Relaxed structures: Pa-3 PdAs2(100) on F-43m AlP(100)

4 cells of PdAs2(100) on 10 of AlP(100), with [010] along [02-1]; the film is strained by +1.6% and +1.6% in the plane and −0.9% along its normal. The learned potential PET-MAD placed the film on the substrate, for up to three pairs of terminations. DFT then relaxed up to 6 Å on each side of the interface, with the rest of the substrate held and the rest of the film rigid, and the same atoms of each slab alone.

The interface (70 Al, 64 As, 70 P and 32 Pd atoms), relaxed in r2SCAN+rVV10:
236
Lattice="-3.8633 11.59 0 -11.59 -3.8633 0 0 0 43.2" pbc="T T F"
Al -9.655 -1.929 7.202
P -5.792 -0.247 7.174
P -9.658 0.253 7.175
P -1.931 0.253 7.175
Al -13.518 1.935 7.202
Al -5.791 1.935 7.202
P -9.656 3.616 7.174
P -1.929 3.616 7.174
P -13.521 4.116 7.175
P -5.794 4.116 7.175
Al -9.655 5.798 7.202
P -13.519 7.479 7.174
P -5.792 7.479 7.174
P -9.658 7.98 7.175
Al -5.791 9.661 7.202
Al -11.589 -3.863 8.582
Al -11.59 -0.003 8.585
Al -7.725 0 8.582
Al -3.864 -0.003 8.585
Al -11.589 3.863 8.582
Al -7.727 3.86 8.585
Al -3.862 3.863 8.582
Al -11.59 7.724 8.585
Al -7.725 7.727 8.582
Al -3.864 7.724 8.585
P -11.573 -1.934 9.975
P -7.743 -1.933 9.973
P -11.607 1.93 9.973
P -7.709 1.929 9.975
P -3.88 1.931 9.973
P -11.573 5.792 9.975
P -7.743 5.794 9.973
P -3.846 5.792 9.975
P -7.709 9.656 9.975
P -3.88 9.657 9.973
Al -9.655 -1.931 11.35
Al -5.795 -1.933 11.325
Al -13.519 1.932 11.35
Al -9.658 1.931 11.325
Al -5.792 1.932 11.35
Al -1.932 1.931 11.325
Al -13.522 5.794 11.325
Al -9.656 5.796 11.35
Al -5.795 5.794 11.325
Al -5.792 9.659 11.35
P -9.658 0 12.702
P -5.795 0 12.702
P -1.932 0 12.702
P -13.522 3.863 12.702
P -9.658 3.863 12.702
P -5.795 3.863 12.702
P -1.932 3.863 12.702
P -13.522 7.727 12.702
P -9.658 7.727 12.702
P -5.795 7.727 12.702
Al -11.59 0 14.068
Al -7.727 0 14.068
Al -3.863 0 14.068
Al 0 0 14.068
Al -11.59 3.863 14.068
Al -7.727 3.863 14.068
Al -3.863 3.863 14.068
Al -11.59 7.727 14.068
Al -7.727 7.727 14.068
Al -3.863 7.727 14.068
P -11.59 -1.932 15.434
P -7.727 -1.932 15.434
P -11.59 1.932 15.434
P -7.727 1.932 15.434
P -3.863 1.932 15.434
P -11.59 5.795 15.434
P -7.727 5.795 15.434
P -3.863 5.795 15.434
P -7.727 9.658 15.434
P -3.863 9.658 15.434
Al -9.658 -1.932 16.8
Al -5.795 -1.932 16.8
Al -9.658 1.932 16.8
Al -5.795 1.932 16.8
Al -1.932 1.932 16.8
Al -13.522 5.795 16.8
Al -9.658 5.795 16.8
Al -5.795 5.795 16.8
Al -1.932 5.795 16.8
Al -5.795 9.658 16.8
P -9.658 0 18.166
P -5.795 0 18.166
P -1.932 0 18.166
P -13.522 3.863 18.166
P -9.658 3.863 18.166
P -5.795 3.863 18.166
P -1.932 3.863 18.166
P -13.522 7.727 18.166
P -9.658 7.727 18.166
P -5.795 7.727 18.166
Al -11.597 -0.067 19.49
Al -7.712 -0.007 19.533
Al -11.599 3.878 19.517
Al -7.72 3.885 19.509
Al -11.587 7.766 19.493
Al -3.88 11.556 19.538
Al -3.855 -0.041 19.58
Al -3.873 3.828 19.559
Al -3.874 7.736 19.568
Al -7.712 7.791 19.556
P -11.649 1.869 20.796
P -11.633 5.849 20.826
P -11.582 -1.965 20.889
P -7.659 -1.94 20.883
P -7.682 1.963 20.863
P -7.724 5.824 20.851
P -3.956 5.773 20.932
P -3.836 1.891 20.965
P -7.681 9.657 21.046
P -3.953 9.669 20.971
Al -9.696 1.833 22.083
Al -9.683 5.936 22.145
Al -9.619 -1.916 22.208
Al -1.965 5.762 22.174
Al -13.551 5.943 22.215
Al -5.795 1.77 22.316
Al -1.864 1.789 22.32
Al -5.901 5.841 22.347
Al -9.661 9.653 22.401
Al -5.776 9.635 22.563
P -13.501 3.902 23.35
P -9.885 3.897 23.251
P -9.287 -0.003 23.469
P -5.842 3.82 23.614
P -1.866 3.802 23.616
P -12.995 7.812 23.559
P -9.262 7.666 23.676
P -6.01 -0.035 23.761
P -1.695 0.065 23.914
P -5.91 7.588 23.901
Al -11.302 0.206 24.395
Al -7.999 3.53 24.419
Al -3.909 0.231 24.66
Al -11.668 4.197 24.71
Al -3.72 7.409 24.725
As -10.18 7.443 25.78
As -13.562 7.764 25.758
As -2.558 3.615 25.887
As -8.238 1.607 26.012
As -5.801 3.913 26.019
As -4.276 9.382 26.03
As -7.789 9.741 26.023
As -11.707 2.082 26.056
Pd -0.535 0.171 26.441
Pd -12.031 5.89 26.514
Pd -6.255 7.923 26.542
Pd -6.316 -1.769 26.634
Pd -4.342 1.997 26.567
Pd -2.532 6.014 26.625
Pd -10.192 0.16 26.667
Pd -8.185 4.029 26.782
As -8.777 -1.867 27.054
As -12.199 -1.268 27.068
As -8.29 6.502 27.093
As -2.94 0.065 27.244
As -6.346 0.667 27.224
As -10.591 3.963 27.245
As -4.91 5.924 27.151
As -14.025 4.562 27.266
As -11.604 6.911 28.84
As -15.042 7.485 28.813
As -13.042 1.668 28.943
As -3.841 3.055 28.892
As -5.806 8.792 28.875
As -9.209 9.384 28.887
As -9.622 1.121 28.968
As -7.216 3.569 29.036
Pd -9.18 -2.711 29.47
Pd -1.423 3.093 29.53
Pd -9.16 6.959 29.492
Pd -3.359 -0.771 29.567
Pd -7.179 1.131 29.59
Pd -11.073 3.112 29.597
Pd -5.267 5.028 29.565
Pd -3.346 8.879 29.555
As -7.187 -1.323 30.165
As -10.577 -0.719 30.191
As -1.37 0.649 30.183
As -4.745 1.234 30.208
As -9.079 4.53 30.221
As -12.494 5.122 30.202
As -3.284 6.436 30.215
As -6.725 6.994 30.18
As -8.15 1.61 31.846
As -11.554 2.165 31.849
As -2.355 3.542 31.846
As -5.759 4.096 31.849
As -10.082 7.405 31.846
As -13.486 7.96 31.849
As -4.287 9.337 31.846
As -7.691 9.892 31.849
Pd -6.258 -1.762 32.499
Pd -10.133 0.204 32.5
Pd -0.463 0.17 32.499
Pd -4.338 2.136 32.5
Pd -8.19 4.033 32.499
Pd -12.064 5.999 32.5
Pd -2.395 5.965 32.499
Pd -6.269 7.931 32.5
As -8.709 -1.783 33.137
As -12.106 -1.249 33.134
As -2.914 0.149 33.137
As -6.311 0.683 33.134
As -10.641 4.013 33.137
As -14.037 4.546 33.134
As -4.846 5.944 33.137
As -8.242 6.478 33.134
As -9.799 1.058 34.932
As -13.209 1.622 34.932
As -4.004 2.99 34.932
As -7.414 3.554 34.932
As -11.731 6.853 34.932
As -15.14 7.417 34.932
As -5.936 8.785 34.932
As -9.345 9.349 34.932
Pd -9.295 -2.702 35.352
Pd -3.5 -0.77 35.352
Pd -7.33 1.067 35.351
Pd -1.535 2.998 35.351
Pd -11.227 3.093 35.352
Pd -5.432 5.025 35.352
Pd -9.262 6.862 35.351
Pd -3.467 8.793 35.351
As -7.422 -1.289 36.035
As -10.781 -0.867 36.034
As -1.627 0.642 36.035
As -4.986 1.065 36.034
As -9.354 4.506 36.035
As -12.712 4.928 36.034
As -3.559 6.437 36.035
As -6.917 6.86 36.034

The strained slab of Pa-3 PdAs2(100) alone (64 As and 32 Pd atoms), relaxed in r2SCAN+rVV10:
96
Lattice="-3.8633 11.59 0 -11.59 -3.8633 0 0 0 23.04" pbc="T T F"
As -8.7 1.518 6.628
As -12.041 1.881 6.628
As -2.905 3.45 6.628
As -6.244 3.811 6.629
As -10.631 7.313 6.628
As -13.971 7.675 6.629
As -4.837 9.245 6.628
As -8.178 9.607 6.628
Pd -6.659 -1.898 7.28
Pd -10.525 0.044 7.281
Pd -0.862 0.033 7.281
Pd -4.729 1.975 7.281
Pd -8.589 3.897 7.281
Pd -12.455 5.838 7.281
Pd -2.796 5.828 7.28
Pd -6.662 7.771 7.281
As -9.082 -1.937 7.659
As -3.285 -0.007 7.659
As -6.691 0.553 7.658
As -0.897 2.484 7.659
As -11.011 3.857 7.659
As -5.218 5.79 7.659
As -8.623 6.348 7.659
As -2.828 8.28 7.658
As -9.639 1.13 9.361
As -13.025 1.628 9.36
As -3.844 3.061 9.361
As -7.229 3.56 9.361
As -11.57 6.924 9.361
As -14.956 7.423 9.361
As -5.776 8.857 9.361
As -9.161 9.354 9.36
Pd -7.223 1.103 10.05
Pd -1.427 3.035 10.05
Pd -9.154 6.898 10.05
Pd -3.36 8.83 10.05
Pd -9.175 -2.696 10.051
Pd -3.381 -0.764 10.051
Pd -11.108 3.099 10.051
Pd -5.312 5.03 10.051
As -7.151 -1.315 10.671
As -10.569 -0.719 10.672
As -1.356 0.617 10.671
As -4.774 1.213 10.672
As -9.083 4.48 10.671
As -12.501 5.077 10.672
As -3.288 6.412 10.671
As -6.705 7.008 10.671
As -8.138 1.599 12.348
As -2.343 3.53 12.348
As -10.07 7.394 12.348
As -4.275 9.325 12.348
As -11.542 2.153 12.35
As -5.747 4.085 12.35
As -13.474 7.948 12.35
As -7.679 9.88 12.35
Pd -6.246 -1.773 13
Pd -10.12 0.193 13.002
Pd -0.451 0.159 13
Pd -4.325 2.125 13.002
Pd -8.178 4.022 13
Pd -12.052 5.988 13.002
Pd -2.383 5.954 13
Pd -6.257 7.92 13.002
As -8.697 -1.794 13.639
As -12.094 -1.261 13.636
As -2.902 0.138 13.639
As -6.299 0.671 13.636
As -10.629 4.001 13.639
As -14.025 4.534 13.636
As -4.834 5.933 13.639
As -8.23 6.466 13.636
As -9.787 1.047 15.433
As -13.197 1.611 15.434
As -3.992 2.979 15.433
As -7.402 3.542 15.434
As -11.719 6.842 15.433
As -15.128 7.406 15.434
As -5.924 8.774 15.433
As -9.333 9.337 15.434
Pd -9.283 -2.713 15.854
Pd -3.488 -0.781 15.854
Pd -7.318 1.055 15.852
Pd -1.523 2.987 15.852
Pd -11.215 3.082 15.854
Pd -5.42 5.014 15.854
Pd -9.25 6.85 15.852
Pd -3.455 8.782 15.852
As -7.41 -1.301 16.537
As -10.768 -0.878 16.535
As -1.615 0.631 16.537
As -4.973 1.054 16.535
As -9.342 4.494 16.537
As -12.7 4.917 16.535
As -3.547 6.426 16.537
As -6.905 6.849 16.535

The interface (70 Al, 64 As, 70 P and 32 Pd atoms), relaxed in r2SCAN+rVV10:
236
Lattice="-3.8633 11.59 0 -11.59 -3.8633 0 0 0 44.8" pbc="T T F"
P -5.793 -0.013 7.166
P -9.656 3.85 7.166
P -1.93 3.85 7.166
P -13.52 7.714 7.166
P -5.793 7.714 7.166
Al -12.085 0.002 8.862
Al -7.234 -0.001 8.858
Al -4.359 0.002 8.862
Al -11.097 3.862 8.858
Al -8.222 3.865 8.862
Al -3.37 3.862 8.858
Al -14.96 7.725 8.858
Al -12.085 7.729 8.862
Al -7.234 7.725 8.858
Al -4.359 7.729 8.862
P -11.588 -1.932 10.13
P -7.73 -1.929 10.133
P -11.594 1.934 10.133
P -7.725 1.931 10.13
P -3.867 1.934 10.133
P -11.588 5.794 10.13
P -7.73 5.797 10.133
P -3.861 5.794 10.13
P -7.725 9.658 10.13
P -3.867 9.661 10.133
Al -9.658 -1.901 11.513
Al -9.657 1.899 11.508
Al -1.93 1.899 11.508
Al -13.521 1.963 11.513
Al -5.795 1.963 11.513
Al -13.52 5.763 11.508
Al -9.658 5.826 11.513
Al -5.794 5.763 11.508
Al -9.657 9.626 11.508
Al -5.795 9.689 11.513
P -5.794 -0.003 12.849
P -9.658 3.861 12.849
P -1.931 3.861 12.849
P -13.521 7.724 12.849
P -5.794 7.724 12.849
P -9.659 0 12.888
P -1.932 0 12.888
P -13.522 3.864 12.888
P -5.795 3.864 12.888
P -9.659 7.727 12.888
Al -11.59 0 14.23
Al -7.727 0 14.23
Al -3.863 0 14.23
Al 0 0 14.23
Al -11.59 3.863 14.23
Al -7.727 3.863 14.23
Al -3.863 3.863 14.23
Al -11.59 7.727 14.23
Al -7.727 7.727 14.23
Al -3.863 7.727 14.23
P -11.59 -1.932 15.596
P -7.727 -1.932 15.596
P -11.59 1.932 15.596
P -7.727 1.932 15.596
P -3.863 1.932 15.596
P -11.59 5.795 15.596
P -7.727 5.795 15.596
P -3.863 5.795 15.596
P -7.727 9.658 15.596
P -3.863 9.658 15.596
Al -9.658 -1.932 16.962
Al -5.795 -1.932 16.962
Al -9.658 1.932 16.962
Al -5.795 1.932 16.962
Al -1.932 1.932 16.962
Al -13.522 5.795 16.962
Al -9.658 5.795 16.962
Al -5.795 5.795 16.962
Al -1.932 5.795 16.962
Al -5.795 9.658 16.962
P -9.658 0 18.328
P -5.795 0 18.328
P -1.932 0 18.328
P -13.522 3.863 18.328
P -9.658 3.863 18.328
P -5.795 3.863 18.328
P -1.932 3.863 18.328
P -13.522 7.727 18.328
P -9.658 7.727 18.328
P -5.795 7.727 18.328
Al -11.59 0 19.694
Al -7.727 0 19.694
Al -3.863 0 19.694
Al 0 0 19.694
Al -11.59 3.863 19.694
Al -7.727 3.863 19.694
Al -3.863 3.863 19.694
Al -11.59 7.727 19.694
Al -7.727 7.727 19.694
Al -3.863 7.727 19.694
P -11.528 -1.943 21.049
P -11.584 1.931 21.043
P -11.663 5.828 21.038
P -3.907 5.795 20.992
P -7.697 -1.923 21.112
P -7.679 1.917 21.055
P -3.893 1.916 21.065
P -7.742 5.807 21.073
P -7.768 9.642 21.11
P -3.859 9.658 21.074
Al -1.902 1.828 22.326
Al -1.988 5.815 22.31
Al -9.621 1.93 22.369
Al -5.774 5.744 22.412
Al -9.745 5.947 22.372
Al -5.798 9.551 22.422
Al -9.63 -1.903 22.482
Al -5.797 1.922 22.503
Al -13.537 5.865 22.485
Al -9.671 9.646 22.583
P -2.003 3.819 23.536
P -9.625 3.952 23.537
P -1.908 -0.093 23.723
P -13.54 3.839 23.732
P -5.743 7.616 23.812
P -9.707 0.06 23.859
P -5.81 3.868 23.873
P -13.46 7.804 23.927
P -5.816 0.038 23.968
P -9.7 7.709 23.991
Al -11.489 3.624 24.886
Al -11.795 0.174 24.999
Al -7.811 4.563 25.031
Al -11.617 -3.656 25.112
Al -3.787 3.766 25.072
Al -3.762 -0.074 25.185
Al -7.804 0.414 25.246
Al -7.643 7.295 25.247
Al -3.814 7.438 25.159
Al -11.625 7.617 25.507
P -8.462 2.561 26.061
P -0.724 2.154 26.246
P -11.787 5.377 26.293
P -7.356 9.451 26.304
P -3.048 5.52 26.38
As -3.028 1.835 26.744
As -12.344 1.944 26.726
As -15.291 7.404 27.532
As -3.979 8.146 27.491
As -9.95 5.952 27.613
As -9.283 9.452 27.642
As -7.927 0.101 27.684
As -7.368 3.55 27.803
Pd -3.877 4.048 27.959
Pd -7.459 6.034 27.951
Pd -13.052 4.287 28.116
Pd -11.262 7.991 28.093
Pd -5.676 9.844 28.175
Pd -11.224 -1.799 28.253
Pd -9.318 2.098 28.316
Pd -5.551 0.187 28.36
As -5.014 6.167 28.633
As -11.332 0.656 28.705
As -3.117 0.307 28.814
As -13.321 6.656 28.792
As -8.85 -1.731 28.918
As -5.533 2.549 28.945
As -7.53 8.357 28.941
As -10.721 4.114 28.982
As -2.657 3.66 30.289
As -13.67 3.208 30.358
As -11.745 -2.608 30.532
As -7.866 5.139 30.497
As -10.392 7.511 30.506
As -4.619 9.455 30.46
As -8.47 1.701 30.608
As -5.968 -0.713 30.658
Pd -12.292 1.231 31.064
Pd -2.604 1.259 31.112
Pd -14.202 7.002 31.145
Pd -4.527 7.008 31.077
Pd -8.414 -0.754 31.218
Pd -6.451 3.156 31.191
Pd -10.323 5.081 31.207
Pd -8.376 8.9 31.232
As -10.883 -0.761 31.803
As -5.028 1.175 31.841
As -10.303 2.642 31.844
As -4.398 4.568 31.753
As -12.795 4.992 31.795
As -6.944 6.931 31.815
As -12.205 8.408 31.825
As -6.407 10.382 31.8
As -7.951 0.233 33.465
As -13.192 1.706 33.462
As -2.156 2.165 33.465
As -7.396 3.638 33.462
As -9.882 6.028 33.465
As -15.123 7.501 33.462
As -4.087 7.96 33.465
As -9.328 9.433 33.462
Pd -11.324 -1.659 34.117
Pd -5.529 0.272 34.117
Pd -9.359 2.216 34.115
Pd -13.256 4.135 34.117
Pd -3.564 4.147 34.115
Pd -7.461 6.067 34.117
Pd -11.29 8.011 34.115
Pd -5.495 9.942 34.115
As -8.881 -1.606 34.754
As -3.086 0.326 34.754
As -11.345 0.791 34.75
As -5.55 2.723 34.75
As -10.813 4.189 34.754
As -5.018 6.121 34.754
As -13.277 6.586 34.75
As -7.482 8.518 34.75
As -11.808 -2.438 36.548
As -6.013 -0.507 36.548
As -8.509 1.883 36.548
As -13.739 3.357 36.548
As -2.714 3.814 36.548
As -7.944 5.288 36.548
As -10.441 7.678 36.548
As -4.646 9.609 36.548
Pd -8.497 -0.586 36.969
Pd -2.702 1.346 36.969
Pd -12.264 1.376 36.967
Pd -6.47 3.308 36.967
Pd -10.429 5.209 36.969
Pd -4.634 7.141 36.969
Pd -14.196 7.171 36.967
Pd -8.401 9.103 36.967
As -10.856 -0.498 37.65
As -5.061 1.433 37.65
As -10.435 2.864 37.652
As -4.64 4.795 37.652
As -12.788 5.297 37.65
As -6.993 7.228 37.65
As -12.367 8.659 37.652
As -6.572 10.59 37.652
